Relaxed structures: Fm-3m RbH(100) on P63/mmc MoTe2(0001)

3 cells of RbH(100) on 5 of MoTe2(0001), with [001] along [1-100]; the film is strained by +3.0% and −0.9% in the plane and −0.1% along its normal. The learned potential PET-MAD placed the film on the substrate, for up to three pairs of terminations. DFT then relaxed up to 6 Å on each side of the interface, with the rest of the substrate held and the rest of the film rigid, and the same atoms of each slab alone.

The interface (21 H, 20 Mo, 21 Rb and 40 Te atoms), relaxed in r2SCAN+rVV10:
102
Lattice="0 6.1415 0 -8.8645 -3.0708 0 0 0 60.48" pbc="T T F"
Te -7.097 -2.047 7.16
Te -5.324 1.024 7.16
Te -1.778 1.024 7.16
Te -3.551 4.094 7.16
Te -0.005 4.094 7.16
Mo -5.326 -1.023 8.95
Mo -7.099 2.048 8.95
Mo -3.553 2.048 8.95
Mo -0.007 2.048 8.95
Mo -1.78 5.119 8.95
Te -7.098 -2.047 10.744
Te -5.325 1.024 10.744
Te -1.779 1.024 10.744
Te -3.552 4.094 10.744
Te -0.006 4.094 10.744
Te -5.319 -1.024 14.221
Te -7.092 2.047 14.221
Te -3.546 2.047 14.221
Te 0 2.047 14.221
Te -1.773 5.118 14.221
Mo -7.092 -2.047 16.017
Mo -5.319 1.024 16.017
Mo -1.773 1.024 16.017
Mo -3.546 4.094 16.017
Mo 0 4.094 16.017
Te -5.319 -1.024 17.812
Te -7.092 2.047 17.812
Te -3.546 2.047 17.812
Te 0 2.047 17.812
Te -1.773 5.118 17.812
Te -7.092 -2.047 21.341
Te -5.319 1.024 21.341
Te -1.773 1.024 21.341
Te -3.546 4.094 21.341
Te 0 4.094 21.341
Mo -5.319 -1.024 23.136
Mo -7.092 2.047 23.136
Mo -3.546 2.047 23.136
Mo 0 2.047 23.136
Mo -1.773 5.118 23.136
Te -7.092 -2.047 24.932
Te -5.319 1.024 24.932
Te -1.773 1.024 24.932
Te -3.546 4.094 24.932
Te 0 4.094 24.932
Te -8.85 -1.043 28.436
Te -5.305 -1.044 28.437
Te -7.075 2.027 28.436
Te -3.53 2.028 28.435
Te -1.757 5.098 28.441
Mo -7.08 -2.068 30.229
Mo -8.845 1.002 30.231
Mo -5.301 1.005 30.229
Mo -1.759 1.008 30.229
Mo -3.533 4.072 30.231
Te -8.849 -1.048 32.025
Te -5.309 -1.038 32.02
Te -7.068 2.031 32.023
Te -3.533 2.024 32.027
Te -1.756 5.091 32.017
Rb -1.914 0.52 35.446
H -7.825 -2.586 35.501
Rb -7.83 0.479 35.457
H -4.87 0.489 35.501
Rb -4.867 3.534 35.46
H -1.916 3.544 35.501
Rb -7.819 -2.607 38.43
H -7.819 0.464 38.418
Rb -4.864 0.461 38.429
H -1.909 0.468 38.414
H -4.864 3.533 38.419
Rb -1.909 3.541 38.429
H -7.82 -2.608 41.392
Rb -7.82 0.463 41.392
H -4.865 0.463 41.392
Rb -1.91 0.463 41.392
Rb -4.865 3.533 41.392
H -1.91 3.533 41.392
Rb -7.82 -2.608 44.37
H -7.82 0.463 44.37
Rb -4.865 0.463 44.37
H -1.91 0.463 44.37
H -4.865 3.533 44.37
Rb -1.91 3.533 44.37
H -7.82 -2.608 47.348
Rb -7.82 0.463 47.348
H -4.865 0.463 47.348
Rb -1.91 0.463 47.348
Rb -4.865 3.533 47.348
H -1.91 3.533 47.348
Rb -7.809 -2.6 50.324
H -7.82 0.46 50.34
Rb -4.854 0.471 50.324
H -1.911 0.46 50.34
H -4.865 3.531 50.34
Rb -1.9 3.541 50.324
H -7.826 -2.619 53.228
H -4.871 0.452 53.228
H -1.916 3.523 53.228
Rb -7.821 0.46 53.301
Rb -1.911 0.46 53.301
Rb -4.866 3.531 53.301

The strained slab of Fm-3m RbH(100) alone (21 H and 21 Rb atoms), relaxed in r2SCAN+rVV10:
42
Lattice="0 6.1415 0 -8.8645 -3.0708 0 0 0 32" pbc="T T F"
H -7.833 -2.622 7.143
Rb -7.828 0.462 7.075
H -4.88 0.452 7.149
Rb -1.917 0.474 7.071
Rb -4.872 3.532 7.072
H -1.924 3.528 7.158
H -7.822 0.447 10.034
H -1.914 0.451 10.029
H -4.87 3.518 10.03
Rb -7.816 -2.622 10.054
Rb -4.86 0.445 10.052
Rb -1.906 3.522 10.058
H -7.815 -2.622 13.02
Rb -7.815 0.449 13.02
H -4.86 0.449 13.02
Rb -1.905 0.448 13.02
Rb -4.86 3.519 13.02
H -1.905 3.519 13.02
Rb -7.815 -2.622 15.998
H -7.815 0.449 15.998
Rb -4.86 0.449 15.998
H -1.905 0.448 15.998
H -4.86 3.519 15.998
Rb -1.905 3.519 15.998
H -7.815 -2.622 18.977
Rb -7.815 0.449 18.977
H -4.86 0.449 18.977
Rb -1.905 0.448 18.977
Rb -4.86 3.519 18.977
H -1.905 3.519 18.977
Rb -7.804 -2.614 21.952
H -7.815 0.446 21.968
H -1.905 0.446 21.968
Rb -4.849 0.456 21.952
H -4.86 3.517 21.968
Rb -1.895 3.527 21.952
H -7.821 -2.633 24.856
Rb -7.816 0.446 24.929
H -4.866 0.438 24.856
Rb -1.906 0.446 24.929
Rb -4.861 3.517 24.929
H -1.911 3.509 24.856
